Relaxed surfaces of O9Se3Nd8 (P21/m)

Miller indices refer to the conventional cell with roughly a = 13.8 Å, b = 8.0 Å, c = 7.0 Å, beta = 90.0°. A slab's termination, or an adsorbate's site, needn't be the most stable one. Unless it was free, the lattice is the bulk crystal's, which may come from another functional.

A (401) slab (64 Nd, 72 O and 24 Se atoms), relaxed in r2SCAN:
160
Lattice="7.9949 0 0 0 31.2693 0 0 0 26.8167" pbc="T T F"
O 1.999 2.457 7.9
O 4.059 10.74 7.989
O 7.934 10.74 7.989
O 1.999 18.492 8.047
O 5.996 18.472 8.027
O 4.022 26.285 8.044
O 7.971 26.285 8.044
O 5.996 7.444 8.232
O 5.996 2.839 8.445
Se 1.999 21.952 8.512
Se 5.996 21.951 8.524
Nd 1.999 11.652 8.596
Nd 5.996 11.839 8.617
Se 0.019 14.169 8.558
Se 3.979 14.169 8.558
Nd 4.008 19.513 8.609
Nd 7.984 19.513 8.609
Nd 1.999 27.268 8.587
Se 4.055 29.7 8.663
Se 7.937 29.7 8.663
Nd 0.192 3.637 8.76
Nd 3.806 3.637 8.76
Nd 5.996 27.305 8.763
Nd 4.237 8.657 8.894
Nd 7.755 8.657 8.894
Nd 1.999 0.535 9.035
Nd 1.999 16.437 9.024
Nd 5.996 16.42 9.027
Nd 4.032 24.23 8.997
Nd 7.96 24.23 8.997
O 1.999 5.087 9.211
Nd 5.996 0.716 9.421
O 1.999 9.553 9.649
O 1.999 25.204 9.738
O 5.996 9.783 9.818
O 4.005 17.448 9.787
O 7.987 17.448 9.787
O 5.996 25.256 9.848
O 0.196 1.619 9.944
O 3.801 1.619 9.944
O 1.999 12.229 10.891
O 4.017 20.092 10.902
O 7.975 20.092 10.902
O 1.999 27.785 10.855
O 4.136 4.305 11.002
O 7.856 4.305 11.002
O 5.996 12.321 10.96
O 5.996 27.954 11.086
Nd 1.999 5.308 11.515
Nd 1.999 21.126 11.547
O 5.996 0.685 11.693
Se 4.002 7.724 11.747
Se 7.991 7.724 11.747
Nd 0.007 13.309 11.679
Nd 3.991 13.309 11.679
Nd 5.996 21.135 11.705
Nd 0.158 28.958 11.7
Nd 3.84 28.958 11.7
Nd 5.996 5.415 11.828
Se 4.025 23.486 11.844
Se 7.967 23.486 11.844
Nd 1.999 10.098 11.926
Se 1.999 15.647 11.879
Se 5.996 15.653 11.914
Nd 1.999 25.725 11.996
Nd 4.131 2.226 12.141
Nd 7.862 2.226 12.141
Nd 5.996 10.181 12.065
Nd 4.028 17.994 12.053
Nd 7.964 17.994 12.053
Nd 5.996 25.868 12.24
O 1.999 30.433 12.155
O 1.999 19.029 12.713
O 1.999 3.236 12.756
O 0.015 11.19 12.766
O 3.982 11.19 12.766
O 5.996 19.069 12.788
O 0.133 26.819 12.82
O 3.864 26.819 12.82
O 5.996 3.375 12.971
O 1.999 21.597 13.845
O 1.999 5.903 14.029
O 4.131 29.423 13.997
O 7.862 29.423 13.997
O 5.996 5.944 14.103
O 4.013 13.782 14.051
O 7.98 13.782 14.051
O 5.996 21.737 14.06
Nd 1.999 30.374 14.576
Nd 0.133 22.747 14.676
Nd 3.864 22.747 14.676
O 5.996 25.809 14.661
Nd 0.031 6.979 14.764
Nd 3.967 6.979 14.764
Nd 1.999 14.792 14.752
Nd 5.996 30.517 14.821
Se 1.999 9.32 14.903
Se 5.996 9.326 14.938
Nd 5.996 14.875 14.89
Se 0.028 1.486 14.972
Se 3.97 1.486 14.972
Nd 1.999 19.557 14.989
Nd 1.999 3.838 15.112
Nd 4.004 11.663 15.137
Nd 7.988 11.663 15.137
Se 0.004 17.249 15.07
Se 3.993 17.249 15.07
O 1.999 24.288 15.123
Nd 4.155 27.284 15.117
Nd 7.837 27.284 15.117
Nd 5.996 3.847 15.269
Nd 5.996 19.665 15.301
O 1.999 28.288 15.73
O 0.139 20.668 15.815
O 3.859 20.668 15.815
O 0.019 4.88 15.915
O 3.978 4.88 15.915
O 1.999 12.652 15.856
O 5.996 12.743 15.925
O 5.996 28.457 15.962
O 4.194 23.353 16.873
O 7.799 23.353 16.873
O 0.007 7.524 17.029
O 3.99 7.524 17.029
O 1.999 15.19 16.999
O 1.999 30.986 16.969
O 5.996 31.038 17.079
O 5.996 15.419 17.167
Nd 1.999 24.256 17.396
O 5.996 19.885 17.606
Nd 0.035 0.742 17.82
Nd 3.963 0.742 17.82
Nd 5.996 8.536 17.792
Nd 1.999 8.552 17.79
Nd 5.996 24.437 17.781
Nd 0.24 16.315 17.923
Nd 3.758 16.315 17.923
Nd 4.189 21.336 18.057
Nd 7.803 21.336 18.057
Nd 1.999 28.937 18.054
Nd 0.011 5.459 18.207
Nd 3.987 5.459 18.207
Nd 1.999 13.134 18.2
Nd 5.996 13.32 18.221
Se 0.058 26.542 18.154
Se 3.94 26.542 18.154
Nd 5.996 28.974 18.23
Se 1.999 3.022 18.293
Se 5.996 3.021 18.304
Se 4.016 10.803 18.258
Se 7.976 10.803 18.258
O 1.999 22.134 18.372
O 1.999 17.528 18.585
O 1.999 6.5 18.79
O 5.996 6.481 18.769
O 0.061 14.232 18.827
O 3.936 14.232 18.827
O 0.024 29.957 18.772
O 3.973 29.957 18.772
O 5.996 22.516 18.917

A (22-1) slab (64 Nd, 72 O and 24 Se atoms), relaxed in r2SCAN with the first 74 atoms held:
160
Lattice="15.9436 0 0 -4.0062 15.6456 0 0 0 26.8724" pbc="T T F"
O -1.091 7.367 11.043
O 10.972 7.377 10.965
O 4.951 15.189 10.995
O 8.981 15.191 10.983
O 3.066 7.306 11.1
O 3.03 3.134 11.445
Nd 0.961 6.383 11.596
Nd 5.082 6.349 11.704
Nd 6.963 14.156 11.732
Nd 11.044 14.203 11.723
Nd 8.989 6.316 11.767
Nd 12.921 6.295 11.763
Se -2.925 11.845 11.837
Nd 2.809 14.093 11.839
Nd 1.204 1.728 11.931
Nd 4.89 1.742 11.92
Se -0.904 4.008 11.865
Se 6.938 3.977 11.934
Se 10.952 3.976 11.892
Se 4.917 11.813 11.905
Se 9.005 11.845 11.879
Nd -0.877 14.08 11.851
Nd 8.913 1.619 12.047
Nd 12.993 1.665 12.038
Nd 7.036 9.527 12.008
Nd 10.968 9.506 12.003
Nd -1.069 9.472 12.067
Nd 3.052 9.439 12.175
O 0.984 12.688 12.326
O 0.947 8.516 12.671
O 5.104 8.454 12.727
O 10.976 0.63 12.787
O 15.005 0.633 12.775
O 8.985 8.444 12.805
O 12.926 8.443 12.818
O 3.104 0.576 12.908
O 6.878 0.605 12.863
O 1.143 5.864 14.01
O 4.917 5.893 13.964
O 8.959 5.837 14.097
O 12.988 5.839 14.085
O -1.09 13.66 14.145
O 7.032 13.672 14.054
O 10.974 13.671 14.067
O 3.067 13.599 14.202
O 3.031 9.427 14.547
Nd 0.963 12.676 14.698
Nd 10.971 4.804 14.834
Nd -0.892 4.85 14.825
Nd 5.084 12.643 14.806
Se 1.083 2.492 14.939
Nd 6.816 4.741 14.941
Nd -3.021 12.588 14.865
Nd 8.991 12.609 14.869
Se 8.924 2.461 15.007
Se 13.012 2.493 14.981
Nd 3.131 4.727 14.953
Nd 1.206 8.022 15.033
Nd 4.892 8.035 15.022
Se -0.902 10.301 14.967
Se 6.939 10.27 15.036
Se 10.954 10.27 14.994
Nd 11.043 0.174 15.11
Nd 14.975 0.153 15.105
Nd 8.914 7.912 15.149
Nd 12.995 7.959 15.14
Nd 2.939 0.12 15.169
Nd 7.06 0.087 15.277
O 4.991 3.335 15.428
O 5.106 14.748 15.829
O 0.949 14.809 15.773
O -0.937 6.926 15.877
O 10.977 6.924 15.889
O 8.986 14.738 15.907
O 0.968 9.085 7.889
O 14.892 1.148 8.031
O 7.04 1.163 8.001
O 8.984 8.985 8.038
O 3.02 1.017 8.143
O 10.966 1.135 8.104
O 13.051 8.997 8.132
O 4.933 8.94 8.159
Se 8.995 5.506 8.55
Se 13.028 5.481 8.485
Nd 5.086 0.109 8.595
Nd 0.949 0.157 8.626
Se 4.871 5.479 8.599
Nd 6.975 7.967 8.633
Nd 11.039 8.016 8.648
Se 2.938 13.342 8.596
Se 6.947 13.319 8.592
Se 11.047 13.36 8.553
Nd 8.981 0.077 8.696
Nd 12.937 0.057 8.666
Nd -0.842 7.886 8.723
O -0.946 12.506 8.672
Nd 2.798 7.935 8.77
Nd 0.868 11.133 8.88
Nd 7.042 3.239 8.964
Nd 10.945 3.217 9.019
Nd 14.834 3.192 9.009
Nd 9.008 11.046 8.996
Nd -2.734 11.149 8.965
Nd 4.891 10.989 9.064
Nd 3.084 3.154 9.189
O 1.008 6.443 9.269
O 0.937 2.299 9.636
O 5.098 2.189 9.685
O 8.964 2.204 9.8
O 12.96 2.194 9.788
O 6.985 10.045 9.763
O 10.954 10.046 9.78
O -0.84 9.962 9.899
O 2.859 10.047 9.888
O 0.923 15.267 10.843
O 7.035 7.377 10.925
O -2.894 15.259 10.882
O -3.02 14.738 15.947
O 3.091 6.847 16.03
O 6.909 6.855 15.991
O 1.156 12.067 16.984
O 4.855 12.153 16.973
O -0.943 4.265 17.072
O 11.004 4.275 17.084
O -2.97 12.07 17.109
O 9.004 12.069 17.092
O 7.084 4.17 17.236
O 2.923 4.28 17.187
O 7.012 0.026 17.603
Nd 4.937 3.315 17.684
Nd -0.876 11.126 17.809
Nd 0.979 3.23 17.909
Nd 9.131 3.277 17.864
Nd 13.019 3.252 17.854
Nd 6.748 10.966 17.907
Nd 10.951 11.069 17.876
Nd 3.147 10.982 17.992
Nd 1.217 14.18 18.102
Nd 4.856 14.229 18.149
Nd 7.072 6.312 18.247
Nd -0.96 6.392 18.176
Nd 11.028 6.412 18.206
O 4.961 9.609 18.201
Nd -2.96 14.148 18.239
Nd 8.919 14.099 18.225
Se 3.15 0.99 18.273
Se 14.969 0.963 18.323
Nd 2.934 6.36 18.277
Se 1.077 8.773 18.276
Se 8.911 8.755 18.319
Se 13.012 8.796 18.28
Se 10.936 0.988 18.387
O 5 5.452 18.73
O 6.908 13.118 18.74
O -0.919 13.175 18.713
O 9.072 5.321 18.841
O 12.999 5.335 18.768
O 10.974 13.13 18.834
O 0.98 5.306 18.872
O 3.047 13.03 18.984

A (201) slab (48 Nd, 54 O and 18 Se atoms), relaxed in r2SCAN:
120
Lattice="7.9949 0 0 0 19.675 0 0 0 30.3484" pbc="T T F"
Se 1.999 14.461 7.666
O 1.999 1.035 8.074
O 1.999 11.066 8.203
O 5.996 11.389 8.175
Nd 0.107 12.342 8.441
Nd 3.89 12.342 8.441
O 5.996 1.629 8.517
Nd 0.21 2.441 8.582
Nd 3.787 2.441 8.582
O 1.999 3.889 8.614
Nd 1.999 19.259 9.738
Nd 1.999 9.523 9.829
Nd 5.996 9.663 9.762
Se 4.022 7.306 10.018
Se 7.971 7.306 10.018
Nd 5.996 19.601 10.117
O 0.009 10.796 10.186
O 3.989 10.796 10.186
Se 4.079 17.21 10.209
Se 7.913 17.21 10.209
O 0.231 0.919 10.33
O 3.766 0.919 10.33
O 4.1 13.71 10.376
O 7.892 13.71 10.376
O 4.156 3.822 10.481
O 7.836 3.822 10.481
Nd 1.999 4.957 10.61
Nd 1.999 14.938 10.608
Nd 5.996 5.165 10.92
Nd 5.996 15.031 11.002
Nd 4.032 12.109 12.131
Nd 7.96 12.109 12.131
O 5.996 0.66 12.23
Nd 4.13 2.217 12.218
Nd 7.862 2.217 12.218
O 1.999 13.286 12.391
O 1.999 3.389 12.479
O 5.996 3.568 12.636
O 5.996 13.37 12.59
Se 1.999 9.837 12.737
Se 5.996 9.834 12.731
O 1.999 16.083 12.78
O 1.999 6.346 12.884
O 5.996 6.378 12.919
O 5.996 16.287 13.015
Nd 0.02 7.563 13.278
Nd 3.977 7.563 13.278
Nd 0.169 17.446 13.3
Nd 3.828 17.446 13.3
O 1.999 18.965 13.339
Nd 1.999 14.461 14.445
Nd 1.999 4.665 14.497
Nd 5.996 4.713 14.631
Nd 5.996 14.66 14.756
O 0.011 5.909 14.977
O 3.986 5.909 14.977
O 0.157 15.748 14.988
O 3.841 15.748 14.988
Se 0.016 2.376 15.179
Se 3.981 2.376 15.179
Se 4.014 12.296 15.169
Se 7.979 12.296 15.169
O 4.009 8.762 15.371
O 7.984 8.762 15.371
O 4.154 18.599 15.361
O 7.838 18.599 15.361
Nd 1.999 0.012 15.592
Nd 1.999 9.959 15.717
Nd 5.996 0.211 15.904
Nd 5.996 10.007 15.851
O 5.996 15.382 17.01
Nd 4.167 16.901 17.049
Nd 7.826 16.901 17.049
Nd 4.018 7.109 17.07
Nd 7.974 7.109 17.07
O 1.999 18.06 17.333
O 1.999 8.294 17.429
O 5.996 8.326 17.464
Se 1.999 4.838 17.617
Se 5.996 4.835 17.611
O 5.996 18.264 17.569
O 1.999 11.104 17.713
O 1.999 1.302 17.759
O 5.996 11.283 17.869
O 5.996 1.386 17.958
Nd 0.132 12.455 18.131
Nd 3.865 12.455 18.131
O 1.999 14.012 18.118
Nd 0.035 2.563 18.217
Nd 3.963 2.563 18.217
Nd 1.999 19.316 19.346
Nd 1.999 9.507 19.428
Nd 5.996 9.714 19.738
Nd 5.996 19.409 19.74
O 0.158 10.85 19.867
O 3.839 10.85 19.867
O 0.102 0.962 19.972
O 3.895 0.962 19.972
O 4.229 13.753 20.018
O 7.764 13.753 20.018
Se 0.082 17.137 20.139
Se 3.915 17.137 20.139
O 4.006 3.876 20.162
O 7.986 3.876 20.162
Nd 1.999 14.746 20.232
Se 0.024 7.366 20.331
Se 3.973 7.366 20.331
Nd 5.996 5.149 20.519
Nd 1.999 5.009 20.586
Nd 5.996 15.088 20.61
O 5.996 10.783 21.734
Nd 4.208 12.231 21.766
Nd 7.785 12.231 21.766
O 1.999 13.043 21.832
Nd 4.105 2.33 21.908
Nd 7.887 2.33 21.908
O 5.996 3.606 22.146
O 1.999 3.283 22.173
O 5.996 13.637 22.274
Se 5.996 0.211 22.682

A (001) slab (32 Nd, 36 O and 12 Se atoms), relaxed in r2SCAN:
80
Lattice="7.9949 0 0 0 13.7942 0 0 0 29.5883" pbc="T T F"
Se 1.869 6.789 7.844
Se 3.991 3.264 7.881
Se 4.127 10.367 7.886
O 2.007 13.734 9.014
Nd 3.788 5.562 9.684
Nd 2.204 9.004 9.658
Nd 2.165 2.024 9.834
Nd 5.914 2.428 9.84
Nd 3.77 12.55 9.759
Nd 0.057 5.832 9.864
Nd 5.946 9.337 9.916
Nd 0.167 12.752 9.885
O 7.833 1.237 10.318
O 6.045 4.719 10.285
O 7.905 8.114 10.329
O 1.85 4.475 10.429
O 4.142 7.926 10.37
O 1.858 11.256 10.373
O 6.111 11.613 10.42
O 4.228 1.049 10.489
O 3.925 5.646 12.13
O 2.053 9.045 12.118
O 2.034 2.125 12.235
O 5.948 2.47 12.161
O 0.021 5.806 12.191
O 5.953 9.254 12.207
O 3.843 12.557 12.18
O 0.208 12.734 12.19
Nd 5.976 4.69 12.745
Nd 4.021 7.972 12.746
Nd 7.978 8.087 12.744
Nd 1.994 11.315 12.705
Nd 4.157 1.052 12.822
Nd 7.821 1.176 12.762
Nd 1.975 4.481 12.768
Nd 6.01 11.704 12.802
O 6.027 0.022 13.801
Se 3.999 3.376 14.818
Se 7.979 3.4 14.794
Se 1.999 6.87 14.79
Se 5.996 6.927 14.798
Se 0.002 10.422 14.771
Se 3.982 10.398 14.795
O 2.03 13.776 15.788
Nd 2.012 2.093 16.786
Nd 3.981 5.711 16.845
Nd 0.024 5.826 16.843
Nd 1.979 9.107 16.843
Nd 5.972 9.317 16.821
Nd 3.823 12.621 16.827
Nd 0.159 12.745 16.767
Nd 5.991 2.482 16.884
O 4.205 1.064 17.398
O 7.841 1.24 17.408
O 1.955 4.543 17.381
O 4.018 7.992 17.398
O 1.951 11.327 17.427
O 6.032 11.673 17.354
O 6.05 4.753 17.471
O 7.922 8.152 17.459
O 0.231 12.749 19.1
O 2.113 2.185 19.168
O 5.855 2.542 19.216
O 0.145 5.871 19.219
O 5.847 9.322 19.159
O 3.908 5.684 19.259
O 2.047 9.078 19.303
O 3.835 12.561 19.27
Nd 4.164 1.045 19.704
Nd 1.949 4.46 19.673
Nd 4.054 7.966 19.724
Nd 1.917 11.369 19.748
Nd 7.768 1.247 19.829
Nd 6.162 11.773 19.754
Nd 6.202 4.793 19.931
Nd 7.786 8.236 19.904
O 6.005 0.063 20.574
Se 0.129 3.431 21.702
Se 5.867 7.009 21.745
Se 7.988 10.534 21.707
